Relaxed structures from a DFT study of an N vacancy in a stack of monoclinic ZrO2(010) between TiN(001) electrodes with 5.5 more O per nm²

They can include metastable forms and reference structures, such as a clean host or a free molecule. Learned potentials proposed many of the starting structures, and made any amorphous part.

A periodic cell (N59O124Ti60Zr56), relaxed in r2SCAN:
299
Lattice="10.6607 0 0 3.6445 10.1684 0 0.5174 -0.2549 30.6042" pbc="T T T"
Ti 5.836 7.706 0.019
N 11.251 2.258 0.124
N 11.961 6.402 0.148
Ti 9.876 6.661 0.067
N 6.125 9.847 0.121
N 8.939 0.424 0.203
N 4.84 1.311 0.161
N 7.215 3.04 0.171
N 3.054 3.895 0.204
N 5.414 5.624 0.205
N 3.683 8.142 0.204
N 10.228 8.947 0.235
N 9.568 4.701 0.262
N 7.847 7.24 0.251
Ti 11.329 2.154 2.148
N 0.368 0.084 2.232
Ti 8.98 0.498 2.209
N 6.885 0.921 2.207
Ti 4.801 1.348 2.197
N 2.738 1.765 2.207
N 9.265 2.592 2.206
Ti 7.209 3.025 2.228
N 5.122 3.47 2.181
Ti 3.04 3.834 2.237
N 11.658 4.293 2.18
N 7.502 5.143 2.243
N 3.373 6.025 2.197
N 9.905 6.823 2.227
N 5.765 7.721 2.213
Ti 3.695 8.193 2.225
N 12.282 8.54 2.202
N 8.151 9.388 2.186
Ti 6.063 9.884 2.195
Ti 9.587 4.669 2.26
Ti 5.423 5.582 2.266
Ti 11.976 6.417 2.258
Ti 7.836 7.254 2.295
Ti 10.226 8.981 2.267
N 8.956 0.499 4.349
N 4.81 1.343 4.323
Ti 2.741 1.761 4.339
N 11.343 2.184 4.325
Ti 9.281 2.591 4.346
N 7.205 3.026 4.33
Ti 5.118 3.457 4.339
N 3.058 3.88 4.337
Ti 11.672 4.275 4.314
Ti 3.374 6.005 4.319
N 11.973 6.414 4.336
Ti 5.746 7.714 4.343
Ti 8.145 9.412 4.316
N 6.072 9.825 4.335
Ti 0.353 0.096 4.381
Ti 6.892 0.913 4.354
N 9.589 4.712 4.361
Ti 7.506 5.136 4.37
N 5.443 5.588 4.36
Ti 9.904 6.833 4.357
N 7.828 7.267 4.376
N 3.683 8.136 4.351
Ti 12.28 8.559 4.361
N 10.21 8.961 4.358
Ti 8.954 0.541 6.45
Ti 4.798 1.281 6.433
Ti 7.234 3.03 6.415
Ti 3.049 3.884 6.436
Ti 11.967 6.401 6.414
Ti 7.814 7.301 6.405
Ti 3.702 8.11 6.45
N 0.343 0.082 6.52
N 6.887 0.914 6.49
N 2.753 1.763 6.463
Ti 11.347 2.206 6.475
N 9.284 2.6 6.489
N 5.139 3.452 6.464
N 11.667 4.301 6.5
Ti 9.615 4.667 6.468
N 7.521 5.146 6.476
Ti 5.432 5.628 6.477
N 3.376 6.01 6.503
N 9.887 6.831 6.509
N 5.753 7.708 6.516
N 12.28 8.561 6.495
Ti 10.181 8.97 6.475
N 8.131 9.38 6.508
Ti 6.067 9.825 6.478
N 4.846 1.366 8.437
N 3.117 3.856 8.447
N 5.518 5.564 8.436
N 11.955 6.469 8.427
N 5.985 9.83 8.448
N 11.393 2.177 8.486
N 7.235 3.014 8.523
N 9.576 4.69 8.476
N 10.189 8.94 8.454
N 8.929 0.549 8.611
Ti 5.115 3.429 8.586
N 3.66 8.14 8.595
Ti 0.32 0.159 8.743
Ti 6.92 0.955 8.687
Ti 7.462 4.976 8.695
Ti 10.062 6.744 8.684
Ti 12.26 8.566 8.686
Ti 5.601 7.802 8.788
Ti 3.307 5.972 8.911
Ti 2.816 1.716 9.013
Ti 11.757 4.234 8.981
Ti 8.179 9.514 8.959
Ti 9.358 2.671 9.089
O 3.602 0.488 10.321
O 2.082 5.196 10.348
O 5.083 3.384 10.531
O 10.638 3.569 10.492
O 7.488 5.096 10.519
O 10.152 6.261 10.52
O 6.163 8.07 10.492
O 10.728 0.566 10.633
O 6.785 0.816 10.605
O 4.32 6.126 10.567
O 12.015 8.595 10.576
O 8.853 8.657 10.608
O 2.415 2.596 10.664
O 8.545 2.515 10.957
Zr 8.776 0.292 11.512
Zr 3.531 4.428 11.551
Zr 9.112 4.651 11.573
Zr 6.39 2.49 11.879
Zr 7.853 9.755 11.928
Zr 11.531 2.18 11.988
Zr 10.617 7.596 11.986
Zr 5.249 7.216 12.109
O 4.876 1.278 12.806
O 9.096 6.288 12.835
O 3.671 6.071 12.929
O 10.037 1.105 12.997
O 2.135 0.98 13.135
O 2.271 3.588 13.073
O 10.338 3.639 13.115
O 4.989 3.691 13.121
O 7.662 3.714 13.095
O 4.166 8.589 13.131
O 12.064 8.886 13.051
O 7.463 1.12 13.161
O 6.743 8.603 13.155
O 9.414 8.818 13.198
O 11.646 6.34 13.294
O 6.39 6.169 13.383
Zr 3.592 2.286 14.137
Zr 13.322 7.411 14.081
Zr 8.917 2.347 14.193
Zr 8.034 7.309 14.224
Zr 6.218 4.55 14.624
Zr 11.579 4.639 14.585
Zr 5.349 9.63 14.572
Zr 10.739 9.709 14.633
O 3.439 0.573 15.285
O 8.717 0.659 15.405
O 2.535 5.724 15.358
O 7.894 5.664 15.402
O 2.135 3.206 15.682
O 4.782 3.198 15.664
O 7.462 3.18 15.726
O 10.147 3.248 15.671
O 3.905 8.306 15.665
O 6.571 8.289 15.732
O 9.259 8.296 15.698
O 11.911 8.321 15.693
O 0.774 0.632 15.974
O 6.07 0.643 15.994
O 5.245 5.685 16.039
O 10.572 5.718 16.011
Zr 3.542 4.611 16.749
Zr 8.904 4.592 16.805
Zr 8.023 9.68 16.764
Zr 13.374 9.687 16.762
Zr 6.179 2.313 17.224
Zr 11.532 2.316 17.198
Zr 5.32 7.394 17.216
Zr 10.664 7.408 17.212
O 4.459 1.231 17.914
O 9.82 1.24 17.926
O 3.605 6.319 17.92
O 8.958 6.318 17.935
O 2.293 3.701 18.249
O 12.108 8.787 18.249
O 4.961 3.704 18.327
O 7.629 3.699 18.28
O 10.302 3.707 18.325
O 4.11 8.796 18.327
O 6.774 8.783 18.266
O 9.44 8.797 18.331
O 1.806 1.227 18.652
O 7.129 1.228 18.665
O 6.272 6.316 18.678
O 11.605 6.32 18.675
Zr 3.521 2.316 19.375
Zr 8.863 2.306 19.38
Zr 8.001 7.398 19.385
Zr 13.335 7.402 19.38
Zr 6.234 4.595 19.827
Zr 11.565 4.601 19.821
Zr 5.382 9.681 19.824
Zr 10.709 9.678 19.824
O 3.468 0.588 20.521
O 8.795 0.589 20.524
O 2.639 5.669 20.519
O 7.966 5.668 20.524
O 2.131 3.207 20.932
O 4.796 3.2 20.87
O 10.12 3.207 20.864
O 3.947 8.285 20.872
O 6.606 8.286 20.939
O 9.275 8.283 20.874
O 11.939 8.286 20.929
O 7.463 3.209 20.964
O 0.782 0.6 21.264
O 6.138 0.583 21.289
O 5.307 5.664 21.304
O 10.627 5.667 21.295
Zr 3.575 4.589 21.993
Zr 8.901 4.587 22.007
Zr 8.042 9.671 21.992
Zr 13.385 9.68 21.985
Zr 6.19 2.32 22.434
Zr 11.512 2.334 22.424
Zr 5.345 7.388 22.447
Zr 10.666 7.396 22.423
O 4.484 1.216 23.137
O 3.615 6.305 23.145
O 8.935 6.318 23.142
O 9.8 1.223 23.177
O 2.305 3.719 23.487
O 7.656 3.707 23.543
O 10.31 3.716 23.533
O 4.093 8.773 23.522
O 6.766 8.766 23.483
O 9.432 8.778 23.532
O 12.095 8.791 23.464
O 4.981 3.696 23.554
O 1.821 1.229 23.807
O 7.154 1.261 23.882
O 6.264 6.296 23.932
O 11.625 6.311 23.881
Zr 3.521 2.304 24.578
Zr 8.892 2.326 24.639
Zr 7.975 7.363 24.607
Zr 13.308 7.37 24.586
Zr 5.315 9.722 25.015
Zr 10.681 9.709 24.973
Zr 6.276 4.561 25.102
Zr 11.601 4.618 25.077
O 3.341 0.61 25.731
O 7.925 5.714 25.831
O 8.646 0.694 25.877
O 2.62 5.681 25.873
O 3.847 8.298 26.049
O 4.83 3.129 26.083
O 2.189 3.169 26.137
O 10.215 3.275 26.055
O 9.206 8.284 26.091
O 11.892 8.379 26.091
O 6.496 8.34 26.192
O 5.886 0.538 26.342
O 11.252 0.669 26.313
O 7.525 3.237 26.31
O 10.574 5.833 26.415
O 5.202 5.601 26.471
Zr 7.902 9.658 27.204
Zr 13.319 9.67 27.241
Zr 3.611 4.42 27.279
Zr 9.08 4.667 27.274
Zr 5.126 7.335 27.527
Zr 6.216 2.118 27.561
Zr 11.563 2.253 27.636
Zr 10.59 7.641 27.595
O 4.434 1.135 28.381
O 4.208 8.923 28.468
O 10.034 3.313 28.587
O 2.063 3.789 28.634
O 12.259 8.386 28.644
O 2.086 0.811 28.673
O 7.437 0.968 28.699
O 10.212 0.978 28.698
O 5.284 3.513 28.714
O 3.899 5.993 28.672
O 9.143 8.786 28.676
O 7.775 4.833 28.776
O 10.144 6.167 28.828
O 6.576 7.6 28.809
Ti 0.761 -0.113 29.966
Ti 3.36 1.233 30.058
Ti 9.801 2.391 30.26
Ti 7.388 0.765 30.495
Ti 12.303 4.013 30.525
Ti 7.964 4.888 30.533
Ti 5.522 3.339 30.588
Ti 3.889 5.897 30.578
Ti 12.684 8.306 30.556
Ti 8.811 9.018 30.586

A periodic cell (N59O124Ti60Zr56), relaxed in r2SCAN:
299
Lattice="10.6607 0 0 3.6445 10.1684 0 0.5174 -0.2549 30.6042" pbc="T T T"
Ti 4.973 3.594 -0.002
Ti 5.8 7.691 0.04
N 11.217 2.25 0.141
Ti 9.844 6.652 0.081
N 6.09 9.841 0.136
N 8.909 0.418 0.215
N 4.81 1.3 0.179
N 7.181 3.029 0.185
N 3.024 3.884 0.221
N 5.381 5.612 0.216
N 11.931 6.391 0.16
N 3.647 8.133 0.215
N 10.195 8.937 0.246
N 9.539 4.69 0.27
N 7.817 7.232 0.256
N 0.331 0.073 2.248
Ti 8.948 0.491 2.219
N 6.851 0.907 2.221
Ti 4.759 1.331 2.212
N 2.702 1.752 2.229
Ti 11.294 2.142 2.168
N 9.227 2.581 2.222
Ti 7.17 3.013 2.239
N 5.082 3.454 2.196
N 11.623 4.28 2.193
N 7.465 5.129 2.245
N 3.336 6.011 2.209
N 9.872 6.808 2.233
N 5.73 7.706 2.219
Ti 3.656 8.181 2.239
N 12.247 8.528 2.209
N 8.118 9.374 2.196
Ti 6.025 9.873 2.208
Ti 3.005 3.816 2.25
Ti 9.546 4.655 2.273
Ti 5.39 5.571 2.283
Ti 11.941 6.4 2.27
Ti 7.803 7.241 2.303
Ti 10.195 8.973 2.28
N 4.774 1.325 4.329
N 11.295 2.174 4.33
N 7.162 3.016 4.347
N 3.018 3.869 4.345
Ti 11.625 4.277 4.331
Ti 3.334 5.992 4.33
N 11.935 6.4 4.35
Ti 5.709 7.699 4.338
Ti 8.107 9.389 4.343
N 6.032 9.805 4.332
Ti 0.316 0.075 4.402
N 8.915 0.487 4.357
Ti 6.85 0.911 4.376
Ti 2.701 1.743 4.384
Ti 9.235 2.589 4.362
Ti 5.082 3.435 4.357
N 9.547 4.697 4.372
Ti 7.467 5.117 4.364
N 5.399 5.57 4.365
Ti 9.865 6.808 4.357
N 7.786 7.251 4.376
N 3.652 8.116 4.36
Ti 12.249 8.534 4.37
N 10.177 8.947 4.351
Ti 4.779 1.3 6.42
Ti 7.185 3.02 6.442
Ti 3.002 3.881 6.44
Ti 11.948 6.378 6.429
Ti 7.754 7.248 6.415
Ti 10.177 8.931 6.432
N 0.305 0.06 6.535
Ti 8.909 0.52 6.471
N 6.845 0.901 6.506
N 2.703 1.738 6.494
Ti 11.273 2.206 6.462
N 9.228 2.596 6.517
N 5.087 3.425 6.488
N 11.617 4.293 6.522
Ti 9.549 4.672 6.472
N 7.468 5.133 6.498
Ti 5.388 5.6 6.47
N 3.332 5.989 6.532
N 9.852 6.812 6.506
N 5.708 7.685 6.536
Ti 3.658 8.09 6.454
N 12.247 8.532 6.511
N 8.105 9.361 6.479
Ti 6.02 9.769 6.452
N 4.772 1.295 8.517
N 11.303 2.181 8.472
N 7.164 3.027 8.543
N 3.044 3.792 8.453
N 9.518 4.685 8.523
N 5.422 5.518 8.458
N 11.914 6.435 8.47
O 7.784 7.244 8.495
N 10.176 8.902 8.463
N 6.021 9.812 8.475
N 8.889 0.526 8.592
Ti 2.691 1.7 8.642
Ti 5.045 3.384 8.617
N 3.638 8.125 8.597
Ti 0.255 0.131 8.699
Ti 6.871 0.94 8.675
Ti 7.369 5.05 8.744
Ti 9.931 6.764 8.652
Ti 12.208 8.495 8.676
Ti 8.194 9.412 8.657
Ti 11.727 4.319 8.924
Ti 3.334 5.972 8.907
Ti 5.564 7.828 8.906
Ti 9.313 2.696 9.017
O 2.223 5.085 10.367
O 10.797 3.623 10.516
O 10.003 6.431 10.522
O 8.375 9.303 10.453
O 10.645 0.532 10.625
O 6.862 0.855 10.598
O 2.506 1.594 10.612
O 5.003 3.42 10.572
O 7.44 5.104 10.569
O 4.408 6.321 10.593
O 5.874 8.505 10.628
O 12.004 8.573 10.595
O 8.604 2.583 10.893
Zr 8.748 0.278 11.479
Zr 9.146 4.669 11.542
Zr 3.47 0.028 11.627
Zr 3.68 4.639 11.685
Zr 6.409 2.501 11.839
Zr 11.478 2.122 11.888
Zr 10.77 7.533 12.077
Zr 5.315 7.35 12.183
O 4.716 1.295 12.604
O 10.012 1.15 12.946
O 2.363 3.554 12.916
O 9.238 6.213 12.91
O 10.386 3.646 13.107
O 5.079 3.697 13.148
O 7.71 3.732 13.057
O 3.844 6.134 13.062
O 6.824 8.761 13.107
O 12.168 8.908 13.083
O 2.07 1.007 13.174
O 7.417 1.157 13.166
O 4.208 8.661 13.228
O 9.57 8.728 13.179
O 6.527 6.247 13.341
O 11.831 6.305 13.265
Zr 3.646 2.322 14.116
Zr 8.134 7.409 14.136
Zr 8.939 2.386 14.18
Zr 13.384 7.481 14.177
Zr 6.298 4.636 14.619
Zr 11.608 4.638 14.576
Zr 5.413 9.665 14.644
Zr 10.76 9.728 14.604
O 3.491 0.632 15.284
O 8.763 0.685 15.385
O 2.57 5.746 15.377
O 7.959 5.743 15.386
O 2.163 3.23 15.624
O 4.819 3.248 15.655
O 7.496 3.244 15.71
O 10.173 3.275 15.667
O 3.955 8.342 15.729
O 6.633 8.325 15.729
O 9.309 8.347 15.694
O 11.96 8.342 15.693
O 0.813 0.669 16.005
O 6.112 0.688 15.978
O 5.293 5.737 16.027
O 10.625 5.746 15.986
Zr 3.591 4.645 16.744
Zr 8.933 4.645 16.783
Zr 8.076 9.715 16.766
Zr 13.398 9.744 16.783
Zr 6.214 2.354 17.213
Zr 11.564 2.363 17.201
Zr 5.37 7.432 17.234
Zr 10.705 7.438 17.211
O 4.499 1.267 17.911
O 9.853 1.286 17.93
O 3.662 6.346 17.932
O 9.006 6.354 17.934
O 2.33 3.73 18.223
O 12.142 8.82 18.249
O 4.997 3.737 18.326
O 7.662 3.736 18.268
O 10.336 3.748 18.324
O 4.146 8.83 18.346
O 6.814 8.817 18.265
O 9.479 8.832 18.326
O 1.834 1.265 18.655
O 7.161 1.264 18.658
O 6.318 6.344 18.681
O 11.649 6.35 18.665
Zr 3.552 2.344 19.373
Zr 8.887 2.35 19.383
Zr 8.038 7.427 19.389
Zr 13.373 7.431 19.383
Zr 6.264 4.625 19.832
Zr 11.591 4.636 19.824
Zr 5.411 9.716 19.834
Zr 10.739 9.717 19.828
O 3.501 0.618 20.518
O 8.823 0.622 20.52
O 2.667 5.697 20.518
O 7.998 5.694 20.524
O 2.154 3.236 20.925
O 4.82 3.228 20.87
O 10.143 3.238 20.866
O 3.974 8.311 20.881
O 6.634 8.315 20.941
O 9.303 8.313 20.873
O 11.966 8.317 20.928
O 7.486 3.237 20.964
O 0.806 0.628 21.268
O 6.163 0.611 21.292
O 5.333 5.69 21.306
O 10.651 5.697 21.294
Zr 3.597 4.612 21.997
Zr 8.923 4.611 22.016
Zr 8.065 9.695 22
Zr 13.404 9.706 21.991
Zr 6.209 2.346 22.442
Zr 11.53 2.361 22.428
Zr 10.687 7.425 22.427
Zr 5.364 7.414 22.452
O 4.497 1.242 23.136
O 3.632 6.328 23.145
O 8.952 6.343 23.144
O 9.813 1.25 23.177
O 2.319 3.74 23.486
O 7.67 3.728 23.545
O 10.324 3.74 23.537
O 4.108 8.795 23.526
O 6.784 8.786 23.487
O 9.448 8.802 23.532
O 12.112 8.812 23.467
O 4.994 3.72 23.558
O 1.828 1.25 23.813
O 7.165 1.281 23.888
O 6.275 6.317 23.941
O 11.635 6.331 23.885
Zr 3.529 2.325 24.582
Zr 8.901 2.343 24.648
Zr 7.987 7.379 24.614
Zr 13.319 7.384 24.591
Zr 5.321 9.74 25.024
Zr 10.693 9.727 24.984
Zr 6.283 4.579 25.114
Zr 11.606 4.637 25.089
O 3.348 0.629 25.729
O 7.933 5.731 25.841
O 8.656 0.706 25.881
O 2.628 5.694 25.875
O 4.832 3.142 26.088
O 2.188 3.181 26.145
O 10.215 3.293 26.062
O 3.853 8.311 26.052
O 9.218 8.304 26.09
O 11.896 8.39 26.098
O 6.502 8.358 26.205
O 5.894 0.56 26.347
O 11.255 0.679 26.32
O 7.525 3.248 26.314
O 10.581 5.847 26.425
O 5.205 5.607 26.484
Zr 7.912 9.68 27.201
Zr 3.608 4.424 27.295
Zr 9.081 4.679 27.295
Zr 13.321 9.672 27.251
Zr 5.125 7.342 27.537
Zr 6.212 2.139 27.575
Zr 11.557 2.259 27.649
Zr 10.589 7.645 27.606
O 4.428 1.14 28.39
O 4.205 8.927 28.477
O 10.023 3.311 28.594
O 2.049 3.793 28.645
O 2.073 0.82 28.687
O 7.414 0.97 28.711
O 10.197 0.977 28.707
O 5.253 3.52 28.722
O 3.881 6 28.677
O 12.25 8.39 28.654
O 9.124 8.781 28.68
O 7.758 4.81 28.785
O 10.118 6.167 28.829
O 6.558 7.579 28.83
Ti 0.74 -0.114 29.986
Ti 3.34 1.225 30.074
Ti 9.776 2.382 30.27
Ti 7.357 0.758 30.507
Ti 12.268 4.006 30.537
Ti 7.934 4.876 30.548
Ti 3.855 5.888 30.584
Ti 12.661 8.298 30.574
Ti 8.781 8.995 30.581

A periodic cell (N59O124Ti60Zr56), relaxed in r2SCAN:
299
Lattice="10.6607 0 0 3.6445 10.1684 0 0.5174 -0.2549 30.6042" pbc="T T T"
Ti 4.83 3.628 0.003
Ti 5.659 7.708 0.035
N 11.041 2.292 0.134
N 11.785 6.416 0.129
Ti 9.696 6.682 0.086
N 5.949 9.859 0.114
N 8.768 0.462 0.208
N 4.674 1.319 0.168
N 7.026 3.058 0.196
N 2.877 3.916 0.197
N 5.238 5.636 0.199
N 7.678 7.254 0.244
N 3.494 8.173 0.189
N 10.053 8.968 0.237
N 9.378 4.719 0.259
Ti 11.13 2.187 2.143
N 0.166 0.112 2.22
Ti 8.781 0.543 2.206
N 6.686 0.943 2.218
Ti 4.596 1.354 2.207
N 2.534 1.791 2.195
N 9.058 2.616 2.24
Ti 7.008 3.046 2.224
N 4.92 3.489 2.183
Ti 2.832 3.856 2.228
N 11.455 4.315 2.168
N 7.301 5.159 2.235
N 3.174 6.043 2.184
Ti 11.781 6.421 2.24
N 9.711 6.838 2.203
N 5.567 7.735 2.2
Ti 3.498 8.211 2.219
N 12.084 8.565 2.186
N 7.956 9.406 2.182
Ti 5.866 9.902 2.193
Ti 9.386 4.68 2.252
Ti 5.223 5.609 2.268
Ti 7.641 7.276 2.286
Ti 10.021 9.012 2.264
N 8.733 0.518 4.333
N 4.586 1.368 4.313
Ti 2.518 1.796 4.339
N 11.115 2.214 4.311
N 6.977 3.056 4.337
Ti 4.899 3.479 4.343
N 2.832 3.91 4.326
Ti 11.439 4.324 4.308
Ti 7.294 5.156 4.343
N 5.225 5.603 4.344
Ti 3.147 6.025 4.319
N 11.748 6.441 4.323
Ti 9.692 6.859 4.3
Ti 5.533 7.723 4.331
N 3.471 8.157 4.312
Ti 12.068 8.574 4.342
N 9.991 8.986 4.338
Ti 7.921 9.426 4.337
N 5.851 9.85 4.298
Ti 0.136 0.118 4.358
Ti 6.663 0.948 4.377
Ti 9.044 2.619 4.406
N 9.364 4.743 4.361
N 7.612 7.288 4.361
Ti 8.727 0.508 6.436
Ti 4.554 1.375 6.4
Ti 6.965 3.09 6.438
Ti 2.785 3.919 6.431
Ti 5.226 5.595 6.434
Ti 11.691 6.443 6.421
Ti 7.628 7.253 6.4
Ti 3.447 8.137 6.385
Ti 9.957 8.948 6.426
Ti 5.805 9.87 6.392
N 10.767 0.108 6.476
N 6.639 0.937 6.506
N 2.499 1.809 6.455
Ti 11.106 2.251 6.455
N 9.025 2.632 6.527
N 4.884 3.485 6.485
N 11.406 4.344 6.468
Ti 9.36 4.781 6.468
N 7.288 5.17 6.498
N 3.131 6.027 6.46
N 9.658 6.866 6.461
N 5.526 7.717 6.474
N 12.043 8.572 6.468
N 7.886 9.414 6.468
N 11.695 6.517 8.433
N 5.753 9.866 8.429
N 4.54 1.363 8.495
N 11.075 2.213 8.454
N 6.941 3.065 8.539
N 2.77 3.92 8.484
N 9.341 4.709 8.544
N 5.204 5.565 8.466
O 7.681 7.243 8.493
N 3.443 8.153 8.492
N 9.939 9.008 8.46
N 8.694 0.521 8.581
Ti 6.604 0.895 8.594
Ti 8.979 2.574 8.598
Ti 4.908 3.485 8.61
Ti 5.366 7.745 8.608
Ti 12.092 8.575 8.608
Ti 7.784 9.55 8.6
Ti 10.81 0.149 8.697
Ti 3.08 5.99 8.672
Ti 2.478 1.885 8.761
Ti 7.284 5.084 8.834
Ti 11.275 4.479 9.04
Ti 9.69 7.05 9.086
O 5.452 7.419 10.372
O 7.355 9.487 10.382
O 2.499 1.909 10.543
O 2.779 5.786 10.464
O 10.547 5.88 10.496
O 12.044 8.631 10.539
O 10.709 0.443 10.588
O 5.023 3.519 10.596
O 7.536 5.058 10.629
O 6.581 0.738 10.688
O 11.031 3.58 10.701
O 9.402 7.956 10.749
O 8.551 2.469 10.851
Zr 8.827 0.32 11.446
Zr 9.314 4.486 11.578
Zr 8.688 9.724 11.721
Zr 6.501 2.596 11.825
Zr 3.743 4.648 11.761
Zr 1.026 2.011 11.926
Zr 11.065 7.371 11.944
Zr 5.763 7.575 12.245
O 4.941 1.363 12.69
O 4.183 6.315 12.796
O 10.096 1.092 12.896
O 2.527 3.597 12.948
O 9.483 6.127 12.88
O 12.406 8.803 13.046
O 7.861 3.684 13.096
O 7.272 8.78 13.085
O 7.56 1.099 13.159
O 10.538 3.56 13.178
O 5.228 3.795 13.161
O 12.127 6.198 13.244
O 9.868 8.686 13.159
O 4.527 8.764 13.258
O 2.167 1.153 13.41
O 6.751 6.262 13.412
Zr 3.811 2.301 14.133
Zr 2.998 7.472 14.109
Zr 9.109 2.328 14.199
Zr 8.416 7.296 14.166
Zr 6.49 4.608 14.648
Zr 11.806 4.611 14.574
Zr 11.031 9.678 14.639
Zr 5.669 9.727 14.699
O 3.752 0.625 15.323
O 2.872 5.697 15.268
O 8.997 0.624 15.38
O 8.186 5.675 15.401
O 2.342 3.229 15.666
O 5.012 3.22 15.668
O 7.678 3.194 15.732
O 10.342 3.22 15.708
O 4.178 8.314 15.72
O 6.873 8.299 15.744
O 9.554 8.303 15.679
O 12.207 8.279 15.699
O 6.358 0.62 16.022
O 10.856 5.701 16.013
O 1.029 0.624 16.091
O 5.51 5.705 16.062
Zr 3.769 4.624 16.751
Zr 9.121 4.582 16.82
Zr 8.293 9.664 16.787
Zr 13.607 9.684 16.812
Zr 6.374 2.323 17.218
Zr 11.723 2.357 17.218
Zr 5.552 7.423 17.219
Zr 10.894 7.402 17.215
O 4.657 1.232 17.919
O 9.995 1.256 17.941
O 3.803 6.338 17.91
O 9.169 6.327 17.931
O 2.482 3.718 18.237
O 5.145 3.71 18.331
O 7.81 3.707 18.278
O 6.976 8.798 18.274
O 9.645 8.791 18.328
O 12.301 8.792 18.256
O 10.484 3.721 18.351
O 4.307 8.802 18.352
O 7.295 1.24 18.683
O 1.972 1.253 18.683
O 6.455 6.324 18.691
O 11.795 6.322 18.685
Zr 3.69 2.317 19.368
Zr 9.019 2.309 19.39
Zr 8.177 7.391 19.384
Zr 13.517 7.397 19.386
Zr 6.382 4.606 19.841
Zr 11.716 4.616 19.848
Zr 5.539 9.703 19.848
Zr 10.861 9.695 19.844
O 3.617 0.598 20.527
O 8.932 0.596 20.534
O 2.791 5.672 20.521
O 8.116 5.668 20.524
O 2.263 3.211 20.937
O 4.927 3.208 20.874
O 10.245 3.217 20.879
O 4.084 8.292 20.885
O 6.745 8.29 20.948
O 9.409 8.293 20.874
O 12.077 8.287 20.935
O 7.59 3.213 20.974
O 0.902 0.605 21.272
O 6.264 0.586 21.3
O 5.438 5.666 21.312
O 10.753 5.673 21.304
Zr 3.691 4.582 22.008
Zr 9.01 4.583 22.027
Zr 8.157 9.671 22.009
Zr 13.498 9.679 22.004
Zr 6.287 2.331 22.437
Zr 11.605 2.348 22.423
Zr 5.445 7.4 22.442
Zr 10.765 7.412 22.42
O 4.566 1.227 23.138
O 3.699 6.309 23.138
O 9.017 6.324 23.143
O 9.88 1.23 23.184
O 2.377 3.729 23.486
O 10.386 3.716 23.543
O 4.175 8.771 23.519
O 6.849 8.77 23.488
O 9.514 8.78 23.528
O 12.174 8.797 23.469
O 5.057 3.701 23.555
O 7.729 3.714 23.55
O 1.883 1.229 23.8
O 7.225 1.26 23.883
O 6.327 6.301 23.943
O 11.683 6.311 23.884
Zr 3.567 2.31 24.57
Zr 8.943 2.321 24.645
Zr 8.036 7.357 24.598
Zr 13.364 7.354 24.574
Zr 5.346 9.735 25.024
Zr 10.729 9.718 24.991
Zr 6.305 4.567 25.121
Zr 11.626 4.628 25.099
O 3.364 0.624 25.713
O 7.95 5.729 25.849
O 8.669 0.697 25.89
O 2.652 5.68 25.864
O 3.869 8.301 26.034
O 4.825 3.138 26.08
O 2.185 3.161 26.144
O 10.205 3.306 26.069
O 9.246 8.305 26.076
O 11.914 8.364 26.092
O 6.516 8.353 26.21
O 5.918 0.568 26.343
O 11.255 0.676 26.296
O 7.515 3.238 26.317
O 10.603 5.84 26.431
O 5.218 5.581 26.495
Zr 13.321 9.642 27.231
Zr 7.931 9.684 27.168
Zr 3.582 4.407 27.302
Zr 9.062 4.695 27.311
Zr 5.113 7.327 27.513
Zr 6.17 2.167 27.576
Zr 11.5 2.264 27.634
Zr 10.577 7.63 27.598
O 4.366 1.128 28.366
O 4.202 8.934 28.458
O 9.952 3.299 28.591
O 1.95 3.83 28.617
O 3.804 6.023 28.649
O 1.988 0.874 28.701
O 7.334 1.009 28.739
O 10.12 0.958 28.68
O 5.141 3.524 28.71
O 12.196 8.419 28.656
O 9.067 8.764 28.668
O 7.669 4.784 28.762
O 10.002 6.171 28.803
O 6.497 7.558 28.842
Ti 0.644 -0.112 29.977
Ti 3.256 1.235 30.064
Ti 9.648 2.362 30.237
Ti 7.21 0.775 30.522
Ti 12.125 4.042 30.499
Ti 7.795 4.89 30.526
Ti 3.71 5.917 30.548
Ti 8.644 8.999 30.536
Ti 12.532 8.334 30.586
